Relaxed structures: P21/c LaTaO4(100) on P-4m2 Si3Ge(112) [diamond structure (110)]

1 cell of LaTaO4(100) on 1 of Si3Ge(112), with [010] along [1-10]; the film is strained by −0.6% and −1.6% in the plane and +1.1% along its normal. The learned potential PET-MAD placed the film on the substrate, for up to three pairs of terminations. DFT then relaxed up to 6 Å on each side of the interface, with the rest of the substrate held and the rest of the film rigid, and the same atoms of each slab alone.

The interface (12 Ge, 4 H, 12 La, 48 O, 36 Si and 12 Ta atoms), relaxed in r2SCAN+rVV10:
124
Lattice="5.4703 0 0 0 7.7543 0 0 0 60.48" pbc="T T F"
H 3.58 1.839 7.643
H 0.528 3.796 7.628
H 3.625 5.804 7.612
H 0.485 7.722 7.655
Si 1.407 3.798 8.836
Si 2.723 1.865 8.869
Ge 2.717 5.775 8.852
Si 1.353 7.719 8.871
Si 4.115 1.853 10.756
Ge 0.006 3.818 10.764
Si 4.096 5.774 10.791
Si 5.467 7.686 10.784
Ge 2.735 1.874 12.707
Si 1.366 3.836 12.731
Si 2.737 5.747 12.712
Si 1.374 7.663 12.688
Si 0 3.805 14.644
Si 4.103 5.724 14.625
Ge 0 7.682 14.644
Si 4.103 1.885 14.664
Si 2.735 1.875 16.583
Si 1.368 3.794 16.564
Ge 2.735 5.752 16.583
Si 1.368 7.71 16.602
Si 4.103 1.865 18.502
Ge 0 3.823 18.521
Si 4.103 5.781 18.541
Si 0 7.7 18.521
Si 1.368 7.69 20.441
Ge 2.735 1.893 20.46
Si 1.368 3.851 20.479
Si 2.735 5.77 20.46
Si 4.103 1.922 22.418
Si 0 3.841 22.399
Si 4.103 5.76 22.379
Ge 0 7.718 22.399
Si 2.735 1.911 24.337
Si 1.368 3.831 24.318
Ge 2.735 5.789 24.337
Si 1.368 7.746 24.356
Si 5.413 7.725 26.224
Si 4.081 1.913 26.301
Ge 0.018 3.844 26.253
Si 4.09 5.779 26.339
Si 1.348 7.694 28.061
Si 1.345 3.872 28.223
Ge 2.713 1.866 28.308
Si 2.715 5.821 28.3
Si 5.312 3.867 29.996
Si 4.299 1.753 30.144
Si 4.239 5.943 30.151
Ge 0.349 7.691 30.163
La 2.281 3.843 31.641
O 3.638 1.704 31.768
O 3.612 5.99 31.793
O 0.911 2.11 32.547
O 0.896 5.51 32.721
La 2.022 7.72 32.782
O 4.147 3.848 33.414
Ta 4.8 1.994 33.546
Ta 4.761 5.716 33.623
O 5.048 7.715 33.587
O 3.092 1.532 34.614
O 2.943 6.161 34.56
O 0.34 2.351 35.096
O 0.095 5.425 35.346
O 2.439 3.906 36.147
O 1.508 0.028 36.198
Ta 1.982 2.017 36.16
Ta 1.898 5.862 36.168
O 0.647 2.146 37.486
O 3.273 6.024 37.486
La 4.809 0.082 37.562
La 4.581 3.958 37.561
O 3.243 1.859 37.819
O 0.676 5.735 37.818
O 0.51 0.203 39.614
O 3.41 4.081 39.614
La 2.073 1.98 39.875
O 0.535 3.792 39.947
La 1.846 5.857 39.873
O 3.383 7.669 39.95
Ta 4.793 0.1 41.24
O 4.213 2.059 41.244
Ta 4.596 3.978 41.239
O 5.177 5.936 41.242
O 1.058 0.698 42.081
O 2.862 4.576 42.081
O 0.127 3.747 42.903
O 3.794 7.624 42.906
Ta 2.056 0.454 43.747
O 2.436 2.38 43.746
Ta 1.865 4.332 43.747
O 1.484 6.258 43.746
O 0.647 0.646 45.038
O 3.273 4.524 45.038
La 4.581 2.458 45.112
La 4.809 6.335 45.113
O 3.243 0.359 45.371
O 0.676 4.234 45.369
O 3.41 2.581 47.165
O 0.51 6.457 47.166
La 2.073 0.479 47.427
La 1.846 4.356 47.425
O 0.535 2.291 47.499
O 3.383 6.169 47.502
O 4.215 0.565 48.793
Ta 4.588 2.528 48.785
O 5.175 4.442 48.792
Ta 4.804 6.405 48.785
O 2.87 3.067 49.66
O 1.052 6.943 49.659
O 0.131 2.221 50.43
O 3.792 6.094 50.432
O 2.413 0.885 51.313
O 1.511 4.763 51.314
Ta 1.872 2.83 51.393
Ta 2.053 6.707 51.391
La 4.614 0.982 52.355
La 4.782 4.859 52.356
O 3.366 3.012 52.545
O 0.559 6.889 52.546
O 0.64 2.739 52.877
O 3.282 6.617 52.877

The strained slab of P21/c LaTaO4(100) alone (12 La, 48 O and 12 Ta atoms), relaxed in r2SCAN+rVV10:
72
Lattice="5.4703 0 0 0 7.7543 0 0 0 34.56" pbc="T T F"
O 0.562 1.695 6.894
O 3.382 5.571 6.893
O 3.31 1.414 7.231
O 0.634 5.291 7.228
La 2.063 3.46 7.412
La 1.881 7.336 7.409
Ta 4.807 1.613 8.384
Ta 4.608 5.49 8.384
O 4.253 3.548 8.464
O 5.163 7.425 8.463
O 1.074 2.209 9.341
O 2.87 6.086 9.34
O 3.808 1.364 10.117
O 0.138 5.241 10.115
Ta 2.08 1.891 10.992
O 2.457 3.867 10.962
Ta 1.865 5.769 10.991
O 1.488 7.744 10.963
La 4.822 0.075 12.349
O 0.659 2.139 12.273
La 4.593 3.951 12.347
O 3.286 6.017 12.273
O 3.255 1.852 12.606
O 0.689 5.728 12.604
O 0.522 0.196 14.401
O 3.423 4.074 14.4
La 2.085 1.973 14.662
O 0.548 3.785 14.734
La 1.859 5.85 14.66
O 3.396 7.662 14.737
Ta 4.806 0.093 16.027
O 4.226 2.052 16.031
Ta 4.609 3.972 16.026
O 5.189 5.929 16.029
O 1.07 0.691 16.868
O 2.874 4.569 16.867
O 0.139 3.74 17.69
O 3.807 7.617 17.692
Ta 2.068 0.447 18.534
O 2.448 2.373 18.533
Ta 1.877 4.325 18.534
O 1.496 6.251 18.533
O 0.659 0.639 19.825
O 3.286 4.517 19.824
La 4.593 2.451 19.899
La 4.822 6.328 19.9
O 3.255 0.352 20.157
O 0.689 4.228 20.156
O 3.423 2.574 21.952
O 0.522 6.45 21.952
La 2.085 0.472 22.213
La 1.859 4.349 22.212
O 0.548 2.284 22.285
O 3.396 6.162 22.289
O 4.228 0.557 23.58
Ta 4.6 2.521 23.571
O 5.187 4.434 23.578
Ta 4.816 6.398 23.571
O 2.882 3.061 24.447
O 1.065 6.936 24.446
O 0.144 2.214 25.217
O 3.805 6.087 25.218
O 2.425 0.879 26.1
O 1.523 4.756 26.1
Ta 1.884 2.823 26.18
Ta 2.065 6.7 26.178
La 4.627 0.975 27.142
La 4.794 4.852 27.142
O 3.378 3.005 27.332
O 0.571 6.882 27.332
O 0.652 2.732 27.663
O 3.295 6.61 27.664
